Relaxed crystal structures

Ba6Ca6Mg(CO3)13 (R3), relaxed in r2SCAN:
{"group": "R3", "cell": {"a": 18.304, "c": 8.646}, "sites": [["Ba", "9b", 0.053, 0.1749, 0], ["Ba", "9b", 0.1812, 0.1267, 0.4033], ["Ca", "9b", -0.0004, 0.579, 0.3449], ["Ca", "9b", 0.0877, 0.3357, 0.393], ["Mg", "3a", 0, 0, 0.6819], ["C", "3a", 0, 0, 0.1645], ["C", "9b", 0.0284, 0.5955, 0.843], ["C", "9b", 0.0515, 0.1807, 0.5534], ["C", "9b", 0.1003, 0.3634, 0.8982], ["C", "9b", 0.1807, 0.1286, 0.8344], ["O", "9b", 0.0028, 0.5188, 0.8794], ["O", "9b", 0.0059, 0.8008, 0.8124], ["O", "9b", 0.0186, 0.7922, 0.1532], ["O", "9b", 0.0214, 0.309, 0.9205], ["O", "9b", 0.0333, 0.103, 0.5381], ["O", "9b", 0.0452, 0.687, 0.153], ["O", "9b", 0.0789, 0.0555, 0.1618], ["O", "9b", 0.0931, 0.5528, 0.1861], ["O", "9b", 0.1046, 0.0675, 0.8184], ["O", "9b", 0.1247, 0.4421, 0.9189], ["O", "9b", 0.1352, 0.4631, 0.2579], ["O", "9b", 0.1529, 0.3391, 0.8652], ["O", "9b", 0.208, 0.4285, 0.5495]]}

BaCaMg4N4 (P-3m1), relaxed in r2SCAN:
{"group": "P-3m1", "cell": {"a": 3.601, "c": 12.759}, "sites": [["Ca", "1a", 0, 0, 0], ["Ba", "1b", 0, 0, 0.5], ["N", "2d", "1/3", "2/3", 0.1254], ["Mg", "2d", "2/3", "1/3", 0.1691], ["Mg", "2d", "1/3", "2/3", 0.3002], ["N", "2d", "2/3", "1/3", 0.3436]]}

BaCa3Mg8N8 (P-3m1), relaxed in r2SCAN:
{"group": "P-3m1", "cell": {"a": 7.143, "c": 6.265}, "sites": [["Ba", "1a", 0, 0, 0], ["Ca", "3e", 0.5, 0, 0], ["N", "6i", 0.1702, 0.8298, 0.2825], ["N", "2d", "2/3", "1/3", 0.2524], ["Mg", "6i", 0.1697, 0.8303, 0.634], ["Mg", "2d", "2/3", "1/3", 0.642]]}

BaCa7N4Br4 (R3m), relaxed in r2SCAN:
{"group": "R3m", "cell": {"a": 7.522, "c": 21.196}, "sites": [["Ba", "3a", 0, 0, 0.262], ["Ca", "9b", 0.4982, 0.5018, 0.2735], ["Ca", "3a", 0, 0, 0.7214], ["Ca", "9b", 0.4996, 0.5004, 0.7214], ["N", "3a", 0, 0, -0.0043], ["N", "9b", 0.5049, 0.4951, -0.0023], ["Br", "3a", 0, 0, 0.4979], ["Br", "9b", 0.4932, 0.5068, 0.4888]]}

Li4BaCa2Si2N6 (C2/m), relaxed in r2SCAN:
{"group": "C2/m", "cell": {"a": 6.478, "b": 10.074, "c": 5.807, "beta": 88.42}, "sites": [["Ba", "2a", 0, 0, 0], ["Ca", "4g", 0, 0.3241, 0], ["Si", "4i", 0.6522, 0, 0.3723], ["Li", "8j", 0.6843, 0.3278, 0.3953], ["N", "8j", 0.7664, 0.1477, 0.2719], ["N", "4i", 0.3762, 0, 0.3146]]}

BaCaBe4N4 (P4/nbm), relaxed in r2SCAN:
{"group": "P4/nbm", "origin": 1, "cell": {"a": 5.592, "c": 7.601}, "sites": [["Ca", "2a", 0, 0, 0], ["Ba", "2b", 0, 0, 0.5], ["N", "8m", 0.168, 0.668, 0.2193], ["Be", "8m", 0.373, 0.873, 0.2171]]}

BaCa2Mg6N6 (P-31m), relaxed in r2SCAN:
{"group": "P-31m", "cell": {"a": 6.228, "c": 6.296}, "sites": [["Ba", "1a", 0, 0, 0], ["Ca", "2c", "1/3", "2/3", 0], ["N", "6k", 0.3404, 0, 0.2787], ["Mg", "6k", 0.3359, 0, 0.633]]}

BaCaH4 (P21/m), relaxed in PBE0:
{"group": "P2_1/m", "cell": {"a": 6.341, "b": 3.945, "c": 7.264, "beta": 93.08}, "sites": [["Ca", "2e", 0.2283, 0.25, 0.088], ["Ba", "2e", 0.7428, 0.25, 0.3846], ["H", "2e", 0.3304, 0.25, 0.3919], ["H", "2e", 0.8661, 0.25, 0.0548], ["H", "2e", 0.9861, 0.25, 0.7031], ["H", "2e", 0.4696, 0.25, 0.8394]]}

Ba4CaMgH12 (P-3m1), relaxed in PBE0:
{"group": "P-3m1", "cell": {"a": 5.932, "c": 8.871}, "sites": [["Ca", "1a", 0, 0, 0], ["Mg", "1b", 0, 0, 0.5], ["Ba", "2d", "1/3", "2/3", 0.3676], ["Ba", "2d", "1/3", "2/3", 0.865], ["H", "6i", 0.1882, 0.8118, 0.1172], ["H", "6i", 0.1681, 0.8319, 0.6154]]}

Cs4BaCaH8 (Cmmm), relaxed in r2SCAN:
{"group": "Cmmm", "cell": {"a": 15.812, "b": 6.812, "c": 6.826}, "sites": [["Ca", "2a", 0, 0, 0], ["Ba", "2c", 0.5, 0, 0.5], ["Cs", "4g", 0.3504, 0, 0], ["Cs", "4h", 0.1443, 0, 0.5], ["H", "8n", 0, 0.2345, 0.2329], ["H", "4g", 0.1489, 0, 0], ["H", "4h", 0.3342, 0, 0.5]]}

Rb4BaCaH8 (Pmna), relaxed in r2SCAN:
{"group": "Pmna", "cell": {"a": 15.508, "b": 6.599, "c": 6.602}, "sites": [["Rb", "4e", 0.3503, 0, 0], ["Rb", "4f", 0.1544, 0.5, 0], ["Ba", "2a", 0, 0, 0], ["Ca", "2c", 0.5, 0.5, 0], ["H", "4e", 0.1693, 0, 0], ["H", "4f", 0.3464, 0.5, 0], ["H", "4h", 0, 0.2098, 0.3258], ["H", "4h", 0, 0.3265, 0.7909]]}

BaCa3Mg8N8 (C2/m), relaxed in r2SCAN:
{"group": "C2/m", "cell": {"a": 12.41, "b": 7.141, "c": 8.793, "beta": 134.71}, "sites": [["Ba", "2a", 0, 0, 0], ["Ca", "2b", 0, 0.5, 0], ["Ca", "4e", 0.25, 0.25, 0], ["N", "4i", 0.3074, 0, 0.273], ["N", "4i", 0.7996, 0, 0.2649], ["N", "8j", 0.0563, 0.2546, 0.2825], ["Mg", "4i", 0.4847, 0, 0.6345], ["Mg", "4i", 0.9872, 0, 0.6377], ["Mg", "8j", 0.2323, 0.249, 0.6341]]}

Cs4BaCaH8 (P4/nmm), relaxed in r2SCAN:
{"group": "P4/nmm", "origin": 1, "cell": {"a": 4.513, "c": 34.304}, "sites": [["H", "2a", 0, 0, 0], ["Ba", "2c", 0, 0.5, 0.0364], ["H", "2c", 0, 0.5, 0.9497], ["H", "2c", 0, 0.5, 0.1258], ["Cs", "2c", 0, 0.5, 0.8656], ["Cs", "2c", 0, 0.5, 0.2253], ["H", "2c", 0, 0.5, 0.7727], ["H", "2c", 0, 0.5, 0.3183], ["Cs", "2c", 0, 0.5, 0.681], ["Ca", "2c", 0, 0.5, 0.386], ["H", "4f", 0, 0, 0.3862], ["H", "2c", 0, 0.5, 0.4533], ["Cs", "2c", 0, 0.5, 0.5461]]}
